Relaxed structures: Fm-3m YH2(111) on Pnma GeS(100)

4 cells of YH2(111) on 3 of GeS(100), with [10-1] along [010]; the film is strained by +4.0% and −1.9% in the plane and −0.2% along its normal. The learned potential PET-MAD placed the film on the substrate, for up to three pairs of terminations. DFT then relaxed up to 6 Å on each side of the interface, with the rest of the substrate held and the rest of the film rigid, and the same atoms of each slab alone.

The interface (30 Ge, 32 H, 30 S and 16 Y atoms), relaxed in r2SCAN+rVV10:
108
Lattice="3.6021 0 0 0 13.2279 0 0 0 50.4" pbc="T T F"
Ge 2.701 2.646 6.97
Ge 2.701 7.055 6.97
Ge 2.701 11.465 6.97
S 0.903 4.247 7.281
S 0.903 8.656 7.281
S 0.903 13.065 7.281
S 2.705 2.056 9.312
S 2.705 6.465 9.312
S 2.705 10.875 9.312
Ge 0.904 0.457 9.613
Ge 0.904 4.867 9.613
Ge 0.904 9.276 9.613
Ge 2.702 3.83 12.335
Ge 2.702 8.24 12.335
Ge 2.702 12.649 12.335
S 0.9 2.235 12.63
S 0.9 6.644 12.63
S 0.9 11.054 12.63
S 2.702 0.03 14.7
S 2.702 4.44 14.7
S 2.702 8.849 14.7
Ge 0.9 1.626 14.995
Ge 0.9 6.035 14.995
Ge 0.9 10.444 14.995
Ge 2.702 2.784 17.594
Ge 2.702 7.193 17.594
Ge 2.702 11.602 17.594
S 0.9 4.379 17.89
S 0.9 8.788 17.89
S 0.9 13.197 17.89
S 2.702 2.174 19.959
S 2.702 6.584 19.959
S 2.702 10.993 19.959
Ge 0.9 0.579 20.255
Ge 0.9 4.988 20.255
Ge 0.9 9.398 20.255
Ge 2.702 3.83 22.854
Ge 2.702 8.24 22.854
Ge 2.702 12.649 22.854
S 0.9 2.235 23.149
S 0.9 6.644 23.149
S 0.9 11.054 23.149
S 2.702 0.03 25.219
S 2.702 4.44 25.219
S 2.702 8.849 25.219
Ge 0.9 1.626 25.514
Ge 0.9 6.035 25.514
Ge 0.9 10.444 25.514
Ge 2.701 11.914 27.474
Ge 2.7 7.5 27.955
S 0.9 13.156 28.343
Ge 2.697 2.47 28.453
S 0.899 9.008 28.565
S 0.897 4.099 28.692
S 2.698 6.621 30.241
Ge 0.897 5.154 30.801
S 2.696 1.98 30.914
Ge 0.896 9.043 31.174
Ge 0.895 0.485 31.366
S 2.697 10.618 31.546
H 2.696 6.31 33.215
H 0.895 3.064 33.308
H 2.696 12.945 33.455
H 0.895 9.622 33.619
Y 0.895 11.823 33.682
Y 2.696 1.877 33.767
Y 2.696 8.518 33.791
Y 0.895 5.198 33.889
H 0.895 7.38 34.538
H 0.895 0.751 34.596
H 2.696 4.057 34.569
H 2.696 10.704 34.584
H 2.695 1.857 36.038
H 2.695 8.508 36.012
H 0.894 11.794 35.969
H 0.894 5.154 36.087
Y 0.894 0.728 36.818
Y 2.695 4.042 36.812
Y 0.894 7.328 36.797
Y 2.695 10.664 36.812
H 0.894 2.889 37.524
H 2.695 6.203 37.544
H 0.894 9.508 37.508
H 2.695 12.818 37.512
H 0.894 0.694 39.034
H 2.695 4.001 39.034
H 0.894 7.308 39.034
H 2.695 10.615 39.034
Y 0.894 2.869 39.773
Y 2.695 6.176 39.773
Y 0.894 9.483 39.773
Y 2.695 12.79 39.773
H 2.695 1.733 40.532
H 0.894 5.04 40.532
H 2.695 8.347 40.532
H 0.894 11.654 40.532
H 0.901 2.846 42.074
H 2.702 6.153 42.074
H 0.901 9.46 42.074
H 2.702 12.767 42.074
Y 2.704 1.713 42.724
Y 0.903 5.02 42.724
Y 2.704 8.327 42.724
Y 0.903 11.634 42.724
H 0.903 0.599 43.637
H 2.704 3.906 43.637
H 0.903 7.213 43.637
H 2.704 10.52 43.637

The strained slab of Fm-3m YH2(111) alone (32 H and 16 Y atoms), relaxed in r2SCAN+rVV10:
48
Lattice="3.6021 0 0 0 13.2279 0 0 0 24" pbc="T T F"
H 0.869 2.859 6.694
H 2.67 6.166 6.695
H 0.869 9.472 6.695
H 2.67 12.779 6.694
Y 2.67 1.743 7.627
Y 0.869 5.05 7.627
Y 2.67 8.357 7.627
Y 0.869 11.664 7.627
H 0.869 0.598 8.225
H 2.67 3.905 8.225
H 0.869 7.212 8.225
H 2.67 10.519 8.225
H 2.669 1.7 9.787
H 0.868 5.007 9.787
H 2.669 8.315 9.787
H 0.868 11.621 9.787
Y 0.867 0.558 10.509
Y 2.668 3.865 10.509
Y 0.867 7.172 10.509
Y 2.668 10.479 10.509
H 0.867 2.734 11.267
H 2.668 6.041 11.267
H 0.867 9.348 11.267
H 2.668 12.655 11.267
H 0.867 0.538 12.751
H 2.668 3.845 12.751
H 0.867 7.152 12.751
H 2.668 10.459 12.751
Y 0.867 2.712 13.491
Y 2.668 6.019 13.491
Y 0.867 9.326 13.491
Y 2.668 12.633 13.491
H 2.668 1.577 14.249
H 0.867 4.883 14.249
H 2.668 8.19 14.249
H 0.867 11.497 14.249
H 0.874 2.69 15.792
H 2.675 5.997 15.792
H 0.874 9.303 15.792
H 2.675 12.611 15.792
Y 2.677 1.556 16.442
Y 0.875 4.863 16.442
Y 2.677 8.17 16.442
Y 0.875 11.477 16.442
H 0.876 0.443 17.355
H 2.677 3.75 17.355
H 0.876 7.057 17.355
H 2.677 10.364 17.355
